Relaxed structures from a DFT study of the C54 TiSi2(001) / 2.6 O atoms per nm² / bcc Mo(110) junction

They can include metastable forms and reference structures, such as a clean host or a free molecule. Learned potentials proposed many of the starting structures, and made any amorphous part.

The stack (Mo55O2Si40Ti20), relaxed in r2SCAN under constraints:
117
Lattice="8.2254 0 0 0.3277 9.4739 0 0 0 33" pbc="T T F"
Si 0.713 1.214 6.5
Si 3.481 1.155 6.5
Ti 6.21 1.184 6.507
Si 7.676 3.523 6.5
Ti 2.179 3.553 6.507
Si 4.908 3.582 6.5
Si 3.645 5.892 6.5
Ti 6.374 5.921 6.507
Si 0.877 5.951 6.5
Ti 2.343 8.29 6.507
Si 5.072 8.319 6.5
Si 7.84 8.26 6.5
Ti 0 0 8.623
Si 2.729 0.03 8.63
Si 1.466 2.339 8.63
Ti 4.195 2.368 8.623
Si 6.923 2.398 8.63
Ti 0.164 4.737 8.623
Si 5.661 4.707 8.63
Si 2.893 4.767 8.63
Si 1.63 7.076 8.63
Ti 4.359 7.105 8.623
Si 7.087 7.135 8.63
Si 5.824 9.444 8.63
Si 5.573 2.324 10.724
Si 6.993 4.741 10.704
Ti 0.255 7.161 10.744
Si 6.844 0.046 10.813
Ti 8.298 2.366 10.812
Si 1.548 4.728 10.815
Ti 4.256 4.714 10.802
Si 2.934 7.095 10.765
Si 5.723 7.063 10.826
Si 1.762 9.448 10.806
Ti 4.443 9.443 10.769
Si 2.785 2.396 10.856
Si 7.736 5.928 12.671
Si 4.81 1.288 12.812
Ti 6.247 3.547 12.831
Si 3.697 8.127 12.821
Si 0.843 3.587 12.875
Si 1.071 8.326 12.909
Si 7.649 1.069 12.974
Ti 6.442 8.299 12.985
Si 3.501 3.504 13.061
Ti 2.26 5.923 13.089
Si 5.003 5.917 13.055
Ti 2.094 1.13 13.189
O 6.398 3.518 14.747
Si 4.716 9.166 14.707
Ti 7.174 5.428 14.928
Ti 6.138 1.545 15.047
Si 0.936 7.203 15.12
Ti 1.701 3.634 15.245
Ti 4.682 4.277 15.296
Si 0.477 1.39 15.405
Si 7.089 8.469 15.513
Si 2.496 9.22 15.53
Si 3.65 1.94 15.685
Si 2.782 5.92 15.698
Si 5.303 6.824 15.824
O 8.261 4.353 16.128
Mo 4.731 9.087 17.221
Mo 0.909 5.599 17.51
Mo 7.413 0.413 17.561
Mo 2.17 1.315 17.64
Mo 8.296 2.9 17.575
Mo 3.096 3.861 17.603
Mo 1.737 8.101 17.616
Mo 5.228 2.185 17.696
Mo 6.12 4.752 17.675
Mo 6.962 7.267 17.726
Mo 3.946 6.41 17.788
Mo 0.718 0.807 19.826
Mo 3.752 1.677 19.796
Mo 6.781 2.547 19.808
Mo 1.549 3.435 19.795
Mo 4.595 4.28 19.847
Mo 7.622 5.103 19.826
Mo 8.474 7.719 19.831
Mo 3.25 8.597 19.791
Mo 6.25 9.445 19.788
Mo 2.404 5.995 19.854
Mo 5.446 6.897 19.866
Mo 7.441 0.396 22.025
Mo 2.238 1.261 22.021
Mo 5.264 2.118 22.032
Mo 8.285 2.973 22.028
Mo 3.083 3.829 22.035
Mo 6.106 4.703 22.03
Mo 0.898 5.563 22.036
Mo 3.915 6.43 22.048
Mo 6.944 7.29 22.034
Mo 1.74 8.15 22.035
Mo 4.752 9.019 22.031
Mo 0.733 0.826 24.253
Mo 3.754 1.687 24.253
Mo 6.775 2.548 24.253
Mo 1.571 3.409 24.253
Mo 4.591 4.271 24.253
Mo 7.612 5.132 24.253
Mo 2.408 5.993 24.253
Mo 5.429 6.854 24.253
Mo 8.449 7.716 24.253
Mo 3.245 8.577 24.253
Mo 6.266 9.438 24.253
Mo 7.448 0.395 26.469
Mo 2.244 1.256 26.469
Mo 5.265 2.118 26.469
Mo 8.286 2.979 26.469
Mo 3.081 3.84 26.469
Mo 6.102 4.701 26.469
Mo 0.897 5.563 26.469
Mo 3.918 6.424 26.469
Mo 6.939 7.285 26.469
Mo 1.734 8.146 26.469
Mo 4.755 9.008 26.469

The stack (Mo55O2Si40Ti20), relaxed in r2SCAN under constraints:
117
Lattice="8.2254 0 0 0.3277 9.4739 0 0 0 33" pbc="T T F"
Si 0.713 1.214 6.5
Si 3.481 1.155 6.5
Ti 6.21 1.184 6.507
Si 7.676 3.523 6.5
Ti 2.179 3.553 6.507
Si 4.908 3.582 6.5
Si 3.645 5.892 6.5
Ti 6.374 5.921 6.507
Si 0.877 5.951 6.5
Ti 2.343 8.29 6.507
Si 5.072 8.319 6.5
Si 7.84 8.26 6.5
Ti 0 0 8.623
Si 2.729 0.03 8.63
Si 1.466 2.339 8.63
Ti 4.195 2.368 8.623
Si 6.923 2.398 8.63
Ti 0.164 4.737 8.623
Si 5.661 4.707 8.63
Si 2.893 4.767 8.63
Si 1.63 7.076 8.63
Ti 4.359 7.105 8.623
Si 7.087 7.135 8.63
Si 5.824 9.444 8.63
Si 5.628 2.444 10.695
Ti 4.302 4.79 10.738
Ti 0.109 2.36 10.821
Si 2.84 2.392 10.821
Si 1.557 4.743 10.816
Si 7.038 4.813 10.827
Si 2.933 7.083 10.781
Si 5.714 7.052 10.794
Ti 8.448 7.092 10.825
Si 1.674 9.373 10.826
Ti 4.434 9.472 10.798
Si 7.166 9.467 10.754
Si 4.947 1.375 12.746
Si 7.51 1.095 12.832
Si 3.645 3.705 12.783
Si 3.499 8.177 12.803
Si 0.952 3.579 12.936
Ti 6.337 8.318 12.927
Ti 2.117 1.052 13.028
Ti 6.322 3.573 12.97
Si 5.09 5.973 13.002
Ti 2.204 5.909 13.099
Si 7.638 5.887 13.052
Si 0.856 8.246 13.084
O 4.017 1.411 14.242
O 5.837 9.021 14.734
Si 0.637 2.055 14.827
Ti 2.847 2.988 15.058
Ti 4.345 7.605 15.113
Si 5.142 4.421 15.173
Ti 0.325 4.631 15.216
Ti 7.836 9.435 15.184
Si 1.159 7.196 15.401
Si 6.699 2.614 15.474
Si 6.636 6.351 15.539
Si 1.934 0.045 15.606
Si 2.962 5.502 15.583
Si 4.798 0.826 15.673
Mo 1.095 2.211 17.384
Mo 4.162 3.13 17.471
Mo 4.967 5.687 17.533
Mo 2.822 7.358 17.521
Mo 5.887 8.214 17.547
Mo 3.343 0.507 17.561
Mo 6.326 1.345 17.608
Mo 7.125 4.008 17.557
Mo 1.909 4.744 17.634
Mo 8.045 6.574 17.555
Mo 0.696 9.082 17.592
Mo 7.854 1.792 19.735
Mo 2.632 2.641 19.714
Mo 5.644 3.514 19.747
Mo 3.48 5.227 19.747
Mo 4.325 7.827 19.74
Mo 1.799 0.068 19.757
Mo 4.826 0.939 19.762
Mo 0.427 4.364 19.756
Mo 6.491 6.098 19.766
Mo 1.309 6.945 19.778
Mo 7.325 8.677 19.759
Mo 3.309 0.498 21.964
Mo 6.332 1.36 21.959
Mo 1.125 2.217 21.956
Mo 4.143 3.082 21.953
Mo 7.166 3.942 21.958
Mo 1.969 4.789 21.967
Mo 4.982 5.668 21.956
Mo 8.007 6.524 21.964
Mo 2.805 7.382 21.961
Mo 5.822 8.25 21.963
Mo 0.617 9.111 21.962
Mo 1.8 0.063 24.183
Mo 4.821 0.925 24.183
Mo 7.842 1.786 24.183
Mo 2.637 2.647 24.183
Mo 5.658 3.508 24.183
Mo 0.454 4.37 24.183
Mo 3.474 5.231 24.183
Mo 6.495 6.092 24.183
Mo 1.291 6.954 24.183
Mo 4.312 7.815 24.183
Mo 7.332 8.676 24.183
Mo 3.311 0.494 26.399
Mo 6.331 1.355 26.399
Mo 1.127 2.217 26.399
Mo 4.148 3.078 26.399
Mo 7.169 3.939 26.399
Mo 1.964 4.8 26.399
Mo 4.985 5.662 26.399
Mo 8.006 6.523 26.399
Mo 2.801 7.384 26.399
Mo 5.822 8.245 26.399
Mo 0.617 9.107 26.399

The stack (Mo55O2Si40Ti20), relaxed in r2SCAN under constraints:
117
Lattice="8.2254 0 0 0.3277 9.4739 0 0 0 33" pbc="T T F"
Si 0.713 1.214 6.5
Si 3.481 1.155 6.5
Ti 6.21 1.184 6.507
Si 7.676 3.523 6.5
Ti 2.179 3.553 6.507
Si 4.908 3.582 6.5
Si 3.645 5.892 6.5
Ti 6.374 5.921 6.507
Si 0.877 5.951 6.5
Ti 2.343 8.29 6.507
Si 5.072 8.319 6.5
Si 7.84 8.26 6.5
Ti 0 0 8.623
Si 2.729 0.03 8.63
Si 1.466 2.339 8.63
Ti 4.195 2.368 8.623
Si 6.923 2.398 8.63
Ti 0.164 4.737 8.623
Si 5.661 4.707 8.63
Si 2.893 4.767 8.63
Si 1.63 7.076 8.63
Ti 4.359 7.105 8.623
Si 7.087 7.135 8.63
Si 5.824 9.444 8.63
Si 2.758 2.318 10.716
Si 6.997 4.729 10.723
Si 5.795 7.157 10.718
Ti 4.123 0.009 10.813
Si 6.847 0.055 10.827
Si 5.537 2.318 10.774
Ti 8.286 2.369 10.797
Si 1.526 4.68 10.841
Ti 4.287 4.768 10.756
Ti 0.266 7.1 10.83
Si 2.985 7.132 10.83
Si 1.74 9.443 10.783
Si 3.395 3.45 12.652
Si 7.64 5.768 12.817
Si 5.148 6.048 12.793
Ti 6.224 3.513 12.867
Si 3.797 8.261 12.915
Si 7.605 1.131 12.979
Ti 2.079 1.207 12.999
Si 4.796 1.256 12.973
Si 0.716 3.507 13.036
Ti 6.471 8.301 13.026
Si 1.023 8.458 12.951
Ti 2.306 5.826 13.065
O 4.35 5.565 14.273
Si 0.636 6.796 14.728
O 5.899 3.529 14.894
Ti 3.95 3.414 15.042
Ti 6.261 1.553 15.139
Ti 2.573 8.174 15.126
Ti 7.498 4.593 15.19
Si 5.05 8.908 15.238
Si 0.763 2.426 15.303
Si 2.868 1.114 15.465
Si 6.79 7.317 15.55
Si 1.854 4.875 15.649
Si 0.333 9.333 15.601
Si 4.629 6.131 15.828
Mo 4.618 1.064 17.411
Mo 1.012 7.037 17.403
Mo 7.663 1.902 17.496
Mo 2.442 2.743 17.457
Mo 5.486 3.599 17.518
Mo 4.067 7.949 17.537
Mo 1.572 0.152 17.568
Mo 0.308 4.418 17.609
Mo 3.266 5.319 17.626
Mo 7.072 8.802 17.567
Mo 6.29 6.104 17.652
Mo 3.093 0.586 19.72
Mo 6.102 1.444 19.713
Mo 0.905 2.29 19.744
Mo 3.947 3.153 19.709
Mo 6.927 3.993 19.746
Mo 7.798 6.607 19.746
Mo 2.549 7.476 19.725
Mo 5.579 8.34 19.737
Mo 0.385 9.191 19.733
Mo 1.73 4.884 19.766
Mo 4.756 5.76 19.783
Mo 4.593 1.013 21.945
Mo 7.612 1.866 21.946
Mo 2.411 2.727 21.946
Mo 4.079 7.909 21.95
Mo 7.103 8.768 21.946
Mo 1.579 0.146 21.951
Mo 5.43 3.586 21.95
Mo 0.224 4.456 21.958
Mo 3.245 5.314 21.959
Mo 6.27 6.176 21.954
Mo 1.063 7.044 21.954
Mo 3.08 0.578 24.172
Mo 6.101 1.439 24.172
Mo 0.897 2.301 24.172
Mo 3.918 3.162 24.172
Mo 6.938 4.023 24.172
Mo 1.734 4.885 24.172
Mo 4.755 5.746 24.172
Mo 7.776 6.607 24.172
Mo 2.571 7.468 24.172
Mo 5.592 8.33 24.172
Mo 0.387 9.191 24.172
Mo 1.57 0.148 26.389
Mo 4.591 1.009 26.389
Mo 7.612 1.87 26.389
Mo 2.407 2.731 26.389
Mo 5.428 3.593 26.389
Mo 0.223 4.454 26.389
Mo 3.244 5.315 26.389
Mo 6.265 6.176 26.389
Mo 1.061 7.038 26.389
Mo 4.081 7.899 26.389
Mo 7.102 8.76 26.389

The stack (Mo55O2Si40Ti20), relaxed in r2SCAN under constraints:
117
Lattice="8.2254 0 0 0.3277 9.4739 0 0 0 33" pbc="T T F"
Si 0.713 1.214 6.5
Si 3.481 1.155 6.5
Ti 6.21 1.184 6.507
Si 7.676 3.523 6.5
Ti 2.179 3.553 6.507
Si 4.908 3.582 6.5
Si 3.645 5.892 6.5
Ti 6.374 5.921 6.507
Si 0.877 5.951 6.5
Ti 2.343 8.29 6.507
Si 5.072 8.319 6.5
Si 7.84 8.26 6.5
Ti 0 0 8.623
Si 2.729 0.03 8.63
Si 1.466 2.339 8.63
Ti 4.195 2.368 8.623
Si 6.923 2.398 8.63
Ti 0.164 4.737 8.623
Si 5.661 4.707 8.63
Si 2.893 4.767 8.63
Si 1.63 7.076 8.63
Ti 4.359 7.105 8.623
Si 7.087 7.135 8.63
Si 5.824 9.444 8.63
Si 2.816 2.418 10.736
Ti 8.305 2.373 10.725
Si 6.824 0.012 10.78
Si 5.603 2.361 10.758
Si 1.537 4.718 10.836
Ti 4.269 4.756 10.763
Si 6.987 4.786 10.797
Si 2.971 7.136 10.833
Si 5.754 7.107 10.804
Si 1.715 9.391 10.764
Ti 4.428 9.451 10.76
Ti 0.256 7.117 10.877
Si 7.779 1.057 12.722
Si 4.727 1.3 12.785
Si 3.526 3.525 12.828
Si 4.947 6.045 12.841
Ti 2.119 1.196 12.857
Si 0.704 3.561 12.876
Ti 6.229 3.576 12.971
Si 7.621 5.864 12.998
Ti 6.498 8.334 13.013
Ti 2.205 5.846 13.101
Si 3.711 8.249 13.103
Si 1.157 8.288 13.065
Si 6.295 1.264 14.527
O 2.169 1.104 14.818
Ti 2.022 3.128 15.01
Ti 0.39 0.454 15.097
Ti 6.021 5.975 15.125
Ti 4.011 0.595 15.218
Si 0.374 5.216 15.176
O 3.898 2.656 15.497
Si 7.765 2.887 15.493
Si 5.354 3.535 15.493
Si 1.195 7.441 15.507
Si 3.059 5.435 15.58
Si 6.855 8.375 15.613
Si 3.816 7.661 15.696
Mo 6.04 1.053 17.356
Mo 7.669 6.273 17.421
Mo 1.555 4.493 17.535
Mo 4.623 5.389 17.549
Mo 2.906 0.149 17.634
Mo 0.747 1.95 17.623
Mo 3.744 2.696 17.59
Mo 6.756 3.698 17.609
Mo 5.427 7.963 17.601
Mo 8.482 8.836 17.574
Mo 2.424 7.059 17.713
Mo 4.452 0.639 19.733
Mo 5.279 3.206 19.743
Mo 7.46 1.498 19.75
Mo 2.252 2.355 19.775
Mo 8.296 4.104 19.786
Mo 3.106 4.919 19.767
Mo 6.128 5.809 19.775
Mo 0.898 6.653 19.796
Mo 3.953 7.502 19.82
Mo 6.967 8.396 19.758
Mo 1.766 9.244 19.803
Mo 2.936 0.208 21.99
Mo 5.961 1.069 21.972
Mo 0.748 1.93 21.982
Mo 3.778 2.779 21.98
Mo 6.795 3.65 21.983
Mo 1.592 4.504 21.984
Mo 4.619 5.358 21.984
Mo 7.628 6.237 21.985
Mo 2.429 7.086 21.994
Mo 5.453 7.962 21.985
Mo 8.467 8.822 21.983
Mo 4.447 0.633 24.205
Mo 7.468 1.494 24.205
Mo 2.263 2.355 24.205
Mo 5.284 3.216 24.205
Mo 8.305 4.078 24.205
Mo 3.1 4.939 24.205
Mo 6.121 5.8 24.205
Mo 0.916 6.661 24.205
Mo 3.937 7.523 24.205
Mo 6.958 8.384 24.205
Mo 1.754 9.245 24.205
Mo 2.936 0.202 26.421
Mo 5.957 1.063 26.421
Mo 0.753 1.925 26.421
Mo 3.773 2.786 26.421
Mo 6.794 3.647 26.421
Mo 1.59 4.508 26.421
Mo 4.611 5.37 26.421
Mo 7.631 6.231 26.421
Mo 2.427 7.092 26.421
Mo 5.448 7.953 26.421
Mo 8.469 8.815 26.421

The stack (Mo55O2Si38Ti19), relaxed in r2SCAN under constraints:
114
Lattice="8.2254 0 0 0.3277 9.4739 0 0 0 33" pbc="T T F"
Si 0.713 1.214 6.5
Si 3.481 1.155 6.5
Ti 6.21 1.184 6.507
Si 7.676 3.523 6.5
Ti 2.179 3.553 6.507
Si 4.908 3.582 6.5
Si 3.645 5.892 6.5
Ti 6.374 5.921 6.507
Si 0.877 5.951 6.5
Ti 2.343 8.29 6.507
Si 5.072 8.319 6.5
Si 7.84 8.26 6.5
Ti 0 0 8.623
Si 2.729 0.03 8.63
Si 1.466 2.339 8.63
Ti 4.195 2.368 8.623
Si 6.923 2.398 8.63
Ti 0.164 4.737 8.623
Si 5.661 4.707 8.63
Si 2.893 4.767 8.63
Si 1.63 7.076 8.63
Ti 4.359 7.105 8.623
Si 7.087 7.135 8.63
Si 5.824 9.444 8.63
Si 6.848 0.014 10.73
Ti 0.1 2.39 10.762
Si 2.815 2.412 10.802
Si 5.577 2.364 10.761
Si 1.559 4.714 10.806
Ti 4.287 4.751 10.789
Si 7 4.782 10.784
Si 5.714 7.035 10.764
Si 2.935 7.132 10.803
Ti 8.459 7.127 10.839
Si 1.737 9.444 10.84
Ti 4.435 9.456 10.75
Si 4.936 1.22 12.836
Si 7.627 1.153 12.755
Ti 6.334 8.283 12.83
Si 3.67 3.527 12.855
Ti 6.331 3.51 12.941
Si 0.784 3.584 12.948
Si 7.62 5.913 12.937
Si 3.619 8.191 12.886
Ti 2.172 5.903 13.005
Si 5.066 5.911 13.034
Si 0.906 8.385 13.03
Ti 2.163 1.26 13.093
Ti 6.749 0.442 14.952
O 2.708 1.583 15.001
Ti 2.373 3.551 15.007
Si 7.966 2.729 15.053
Si 5.221 4.372 15.138
Si 0.302 5.433 15.13
Ti 4.099 9.413 15.065
Si 3.49 6.25 15.172
Si 6.167 7.476 15.251
Si 1.154 8.341 15.374
O 5.122 1.233 15.764
Mo 6.089 2.617 17.054
Mo 6.901 5.226 17.092
Mo 0.083 0.904 17.165
Mo 2.984 1.768 17.17
Mo 0.844 3.505 17.21
Mo 3.866 4.348 17.227
Mo 1.727 6.065 17.152
Mo 4.74 6.905 17.219
Mo 7.774 7.786 17.233
Mo 2.59 8.64 17.31
Mo 5.642 9.388 17.311
Mo 6.799 0.481 19.379
Mo 1.583 1.342 19.373
Mo 4.587 2.177 19.351
Mo 7.582 3.054 19.371
Mo 2.389 3.908 19.421
Mo 5.42 4.749 19.387
Mo 0.213 5.618 19.386
Mo 3.224 6.473 19.424
Mo 1.062 8.207 19.429
Mo 4.113 9.07 19.439
Mo 6.274 7.31 19.453
Mo 5.257 0.028 21.62
Mo 0.055 0.89 21.617
Mo 3.077 1.749 21.612
Mo 6.101 2.604 21.603
Mo 0.891 3.468 21.608
Mo 3.918 4.32 21.606
Mo 6.935 5.177 21.617
Mo 1.726 6.05 21.616
Mo 4.75 6.902 21.62
Mo 7.768 7.775 21.61
Mo 2.56 8.642 21.623
Mo 6.77 0.454 23.836
Mo 1.566 1.315 23.836
Mo 4.586 2.176 23.836
Mo 7.607 3.037 23.836
Mo 2.403 3.899 23.836
Mo 5.424 4.76 23.836
Mo 0.219 5.621 23.836
Mo 3.24 6.482 23.836
Mo 6.261 7.344 23.836
Mo 1.056 8.205 23.836
Mo 4.077 9.066 23.836
Mo 5.26 0.023 26.052
Mo 0.055 0.884 26.052
Mo 3.076 1.745 26.052
Mo 6.097 2.607 26.052
Mo 0.892 3.468 26.052
Mo 3.913 4.329 26.052
Mo 6.934 5.19 26.052
Mo 1.729 6.052 26.052
Mo 4.75 6.913 26.052
Mo 7.771 7.774 26.052
Mo 2.567 8.636 26.052

The stack (Mo55O2Si40Ti20), relaxed in r2SCAN under constraints:
117
Lattice="8.2254 0 0 0.3277 9.4739 0 0 0 33" pbc="T T F"
Si 0.713 1.214 6.5
Si 3.481 1.155 6.5
Ti 6.21 1.184 6.507
Si 7.676 3.523 6.5
Ti 2.179 3.553 6.507
Si 4.908 3.582 6.5
Si 3.645 5.892 6.5
Ti 6.374 5.921 6.507
Si 0.877 5.951 6.5
Ti 2.343 8.29 6.507
Si 5.072 8.319 6.5
Si 7.84 8.26 6.5
Ti 0 0 8.623
Si 2.729 0.03 8.63
Si 1.466 2.339 8.63
Ti 4.195 2.368 8.623
Si 6.923 2.398 8.63
Ti 0.164 4.737 8.623
Si 5.661 4.707 8.63
Si 2.893 4.767 8.63
Si 1.63 7.076 8.63
Ti 4.359 7.105 8.623
Si 7.087 7.135 8.63
Si 5.824 9.444 8.63
Ti 4.132 0.037 10.755
Si 6.828 0.045 10.806
Si 5.601 2.342 10.809
Ti 0.084 2.361 10.779
Si 2.804 2.412 10.78
Si 1.539 4.666 10.776
Ti 4.268 4.746 10.78
Si 6.974 4.754 10.803
Si 2.977 7.147 10.75
Si 5.758 7.098 10.771
Ti 8.463 7.082 10.768
Si 1.726 9.464 10.762
Si 0.947 8.341 12.823
Si 3.76 8.266 12.781
Si 7.653 1.135 12.925
Ti 2.144 1.19 12.93
Si 3.557 3.503 12.897
Si 0.773 3.564 12.936
Si 7.765 5.846 12.925
Ti 2.21 5.912 12.854
Si 5.004 5.994 12.878
Si 4.866 1.192 12.97
Ti 6.289 3.546 13.035
Ti 6.468 8.271 13.001
Si 3.621 5.658 14.825
Ti 2.419 8.178 14.846
Ti 6.284 5.864 15.021
Si 0.783 1.042 15.1
Ti 6.401 1.337 15.08
Ti 2.15 3.458 15.071
Si 0.849 5.814 15.115
Si 8.225 8.097 15.149
Si 3.718 1.339 15.17
Si 7.715 3.61 15.268
Si 4.828 3.573 15.363
Si 6.033 8.419 15.554
O 3.72 9.257 15.862
O 3.345 6.906 16.141
Mo 0.071 2.077 17.341
Mo 2.146 0.42 17.42
Mo 0.899 4.624 17.411
Mo 4.029 5.352 17.366
Mo 1.605 7.233 17.373
Mo 5.259 1.179 17.504
Mo 3.179 2.881 17.484
Mo 6.184 3.765 17.456
Mo 6.995 6.455 17.457
Mo 4.599 8.062 17.494
Mo 7.719 9.008 17.498
Mo 1.566 2.489 19.648
Mo 7.631 4.209 19.647
Mo 2.417 5.063 19.604
Mo 5.426 5.927 19.617
Mo 3.213 7.642 19.637
Mo 1.052 9.391 19.648
Mo 3.743 0.743 19.661
Mo 6.771 1.637 19.661
Mo 4.602 3.335 19.67
Mo 8.432 6.783 19.654
Mo 6.252 8.516 19.655
Mo 2.233 0.324 21.849
Mo 5.26 1.18 21.865
Mo 8.281 2.049 21.862
Mo 3.074 2.912 21.858
Mo 6.101 3.773 21.86
Mo 0.897 4.634 21.857
Mo 3.91 5.491 21.856
Mo 6.933 6.355 21.861
Mo 1.725 7.207 21.852
Mo 4.745 8.063 21.87
Mo 7.767 8.942 21.865
Mo 3.749 0.754 24.078
Mo 6.77 1.616 24.078
Mo 1.565 2.477 24.078
Mo 4.586 3.338 24.078
Mo 7.607 4.199 24.078
Mo 2.403 5.061 24.078
Mo 5.423 5.922 24.078
Mo 8.444 6.783 24.078
Mo 3.24 7.644 24.078
Mo 6.261 8.506 24.078
Mo 1.056 9.367 24.078
Mo 2.239 0.324 26.295
Mo 5.26 1.185 26.295
Mo 8.28 2.046 26.295
Mo 3.076 2.908 26.295
Mo 6.097 3.769 26.295
Mo 0.892 4.63 26.295
Mo 3.913 5.491 26.295
Mo 6.934 6.353 26.295
Mo 1.729 7.214 26.295
Mo 4.75 8.075 26.295
Mo 7.771 8.936 26.295

The stack (Mo55O2Si38Ti19), relaxed in r2SCAN under constraints:
114
Lattice="8.2254 0 0 0.3277 9.4739 0 0 0 33" pbc="T T F"
Si 0.713 1.214 6.5
Si 3.481 1.155 6.5
Ti 6.21 1.184 6.507
Si 7.676 3.523 6.5
Ti 2.179 3.553 6.507
Si 4.908 3.582 6.5
Si 3.645 5.892 6.5
Ti 6.374 5.921 6.507
Si 0.877 5.951 6.5
Ti 2.343 8.29 6.507
Si 5.072 8.319 6.5
Si 7.84 8.26 6.5
Ti 0 0 8.623
Si 2.729 0.03 8.63
Si 1.466 2.339 8.63
Ti 4.195 2.368 8.623
Si 6.923 2.398 8.63
Ti 0.164 4.737 8.623
Si 5.661 4.707 8.63
Si 2.893 4.767 8.63
Si 1.63 7.076 8.63
Ti 4.359 7.105 8.623
Si 7.087 7.135 8.63
Si 5.824 9.444 8.63
Ti 4.274 4.719 10.703
Si 6.828 0.028 10.832
Si 5.571 2.319 10.777
Si 2.805 2.41 10.784
Ti 8.297 2.38 10.804
Si 1.545 4.683 10.77
Si 7.011 4.783 10.787
Ti 0.256 7.087 10.818
Si 2.997 7.12 10.783
Si 5.785 7.116 10.764
Si 1.719 9.433 10.795
Ti 4.43 9.471 10.797
Si 5.104 5.928 12.724
Ti 2.031 1.207 12.947
Si 4.734 1.291 12.888
Si 3.539 3.544 12.887
Ti 6.249 3.539 12.901
Si 0.82 3.627 12.934
Si 3.756 8.256 12.916
Si 0.973 8.36 12.936
Si 7.595 1.161 12.988
Si 7.75 5.804 12.982
Ti 2.318 5.899 12.951
Ti 6.481 8.308 13.05
O 2.511 5.988 14.876
Ti 4.35 5.321 15.041
Ti 2.371 7.878 15.032
Ti 6.002 1.302 15.053
Si 0.505 2.163 15.105
Si 2.947 0.938 15.308
Si 7.464 6.427 15.302
Si 5.114 8.327 15.323
Si 8.233 8.892 15.259
Si 6.668 3.892 15.368
O 3.398 3.967 16.06
Mo 2.109 2.785 17.18
Mo 1.195 0.239 17.277
Mo 4.314 1.033 17.341
Mo 7.307 2.002 17.279
Mo 5.034 3.576 17.287
Mo 8.088 4.595 17.294
Mo 2.79 5.495 17.303
Mo 5.843 6.258 17.257
Mo 0.646 7.166 17.306
Mo 6.743 8.851 17.346
Mo 3.702 8.007 17.369
Mo 2.701 0.699 19.506
Mo 5.752 1.532 19.526
Mo 0.531 2.416 19.486
Mo 3.534 3.252 19.487
Mo 6.574 4.132 19.484
Mo 1.375 4.994 19.472
Mo 4.358 5.829 19.469
Mo 7.386 6.709 19.506
Mo 2.169 7.595 19.541
Mo 5.215 8.412 19.533
Mo 8.241 9.309 19.511
Mo 1.194 0.265 21.719
Mo 4.217 1.119 21.715
Mo 7.238 1.989 21.712
Mo 2.029 2.844 21.71
Mo 5.049 3.701 21.711
Mo 8.069 4.564 21.715
Mo 2.861 5.422 21.706
Mo 5.886 6.275 21.716
Mo 0.681 7.144 21.711
Mo 3.705 8.003 21.716
Mo 6.728 8.867 21.722
Mo 2.704 0.689 23.935
Mo 5.725 1.55 23.935
Mo 0.52 2.412 23.935
Mo 3.541 3.273 23.935
Mo 6.562 4.134 23.935
Mo 1.357 4.995 23.935
Mo 4.378 5.857 23.935
Mo 7.399 6.718 23.935
Mo 2.194 7.579 23.935
Mo 5.215 8.44 23.935
Mo 8.236 9.302 23.935
Mo 1.193 0.258 26.152
Mo 4.214 1.12 26.152
Mo 7.235 1.981 26.152
Mo 2.031 2.842 26.152
Mo 5.051 3.703 26.152
Mo 8.072 4.565 26.152
Mo 2.868 5.426 26.152
Mo 5.889 6.287 26.152
Mo 0.684 7.149 26.152
Mo 3.705 8.01 26.152
Mo 6.726 8.871 26.152
